Relaxed structures from a DFT study of HI adsorbed on Rh(111)

They can include metastable forms and reference structures, such as a clean host or a free molecule. Learned potentials proposed many of the starting structures, and made any amorphous part.

A slab (HIRh64), relaxed in rev-vdW-DF2 with the first 32 atoms held:
66
Lattice="10.7803 0 0 -5.3901 9.336 0 0 0 22.5" pbc="T T F"
Rh 0 1.556 6
Rh 2.695 1.556 6
Rh 5.39 1.556 6
Rh 8.085 1.556 6
Rh -1.347 3.89 6
Rh 1.347 3.89 6
Rh 4.043 3.89 6
Rh 6.738 3.89 6
Rh -2.695 6.224 6
Rh 0 6.224 6
Rh 2.695 6.224 6
Rh 5.39 6.224 6
Rh -4.043 8.558 6
Rh -1.348 8.558 6
Rh 1.348 8.558 6
Rh 4.043 8.558 6
Rh 1.347 0.778 8.2
Rh 4.043 0.778 8.2
Rh 6.738 0.778 8.2
Rh 9.433 0.778 8.2
Rh 0 3.112 8.2
Rh 2.695 3.112 8.2
Rh 5.39 3.112 8.2
Rh 8.085 3.112 8.2
Rh -1.347 5.446 8.2
Rh 1.347 5.446 8.2
Rh 4.043 5.446 8.2
Rh 6.738 5.446 8.2
Rh -2.695 7.78 8.2
Rh 0 7.78 8.2
Rh 2.695 7.78 8.2
Rh 5.39 7.78 8.2
Rh 5.384 0.001 10.36
Rh 10.774 -0.001 10.383
Rh -1.348 2.336 10.358
Rh 1.341 2.333 10.372
Rh 4.04 2.338 10.353
Rh 6.736 2.334 10.359
Rh -2.7 4.675 10.364
Rh -0.002 4.67 10.363
Rh 2.691 4.674 10.366
Rh 5.389 4.677 10.375
Rh -1.357 7.006 10.365
Rh 1.346 7.003 10.362
Rh 4.043 7.008 10.375
Rh 6.727 7.009 10.374
Rh -2.715 9.332 10.393
Rh 2.703 9.331 10.379
Rh 2.729 1.585 12.546
Rh 5.386 1.56 12.524
Rh 8.072 1.57 12.526
Rh -1.355 3.899 12.527
Rh 1.34 3.911 12.532
Rh 4.038 3.882 12.521
Rh 6.74 3.876 12.526
Rh -2.67 6.212 12.532
Rh -0.006 6.229 12.528
Rh 2.657 6.214 12.532
Rh -1.33 8.556 12.533
Rh 1.325 8.566 12.527
Rh -0.034 1.611 12.558
Rh 5.387 6.162 12.556
Rh -4.005 8.556 12.612
Rh 3.974 8.586 12.58
H 1.377 0.885 13.506
I 5.282 7.667 14.707

A slab (HIRh64), relaxed in rev-vdW-DF2 with the first 32 atoms held:
66
Lattice="10.7803 0 0 -5.3901 9.336 0 0 0 22.5" pbc="T T F"
Rh 0 1.556 6
Rh 2.695 1.556 6
Rh 5.39 1.556 6
Rh 8.085 1.556 6
Rh -1.347 3.89 6
Rh 1.347 3.89 6
Rh 4.043 3.89 6
Rh 6.738 3.89 6
Rh -2.695 6.224 6
Rh 0 6.224 6
Rh 2.695 6.224 6
Rh 5.39 6.224 6
Rh -4.043 8.558 6
Rh -1.348 8.558 6
Rh 1.348 8.558 6
Rh 4.043 8.558 6
Rh 1.347 0.778 8.2
Rh 4.043 0.778 8.2
Rh 6.738 0.778 8.2
Rh 9.433 0.778 8.2
Rh 0 3.112 8.2
Rh 2.695 3.112 8.2
Rh 5.39 3.112 8.2
Rh 8.085 3.112 8.2
Rh -1.347 5.446 8.2
Rh 1.347 5.446 8.2
Rh 4.043 5.446 8.2
Rh 6.738 5.446 8.2
Rh -2.695 7.78 8.2
Rh 0 7.78 8.2
Rh 2.695 7.78 8.2
Rh 5.39 7.78 8.2
Rh 2.69 0.003 10.366
Rh 5.387 0 10.364
Rh 8.08 0.001 10.364
Rh 10.771 0 10.365
Rh 1.344 2.342 10.365
Rh 4.035 2.341 10.366
Rh 6.732 2.338 10.365
Rh 9.427 2.338 10.365
Rh -0.003 4.673 10.365
Rh 2.689 4.681 10.382
Rh 5.382 4.673 10.363
Rh 8.079 4.671 10.365
Rh -1.349 7.004 10.365
Rh 1.343 7.005 10.377
Rh 4.028 7 10.382
Rh 6.728 7.005 10.366
Rh -0.008 1.561 12.531
Rh 2.687 1.559 12.533
Rh 5.383 1.559 12.53
Rh 8.077 1.564 12.532
Rh -1.358 3.893 12.532
Rh 1.332 3.88 12.527
Rh 4.047 3.878 12.528
Rh 6.731 3.894 12.533
Rh -2.702 6.229 12.53
Rh -0.031 6.23 12.533
Rh 5.403 6.227 12.529
Rh -4.048 8.565 12.533
Rh -1.361 8.566 12.533
Rh 1.327 8.583 12.533
Rh 4.044 8.578 12.527
Rh 2.698 6.223 12.614
I 2.358 6.462 15.2
H 3.622 5.591 15.838
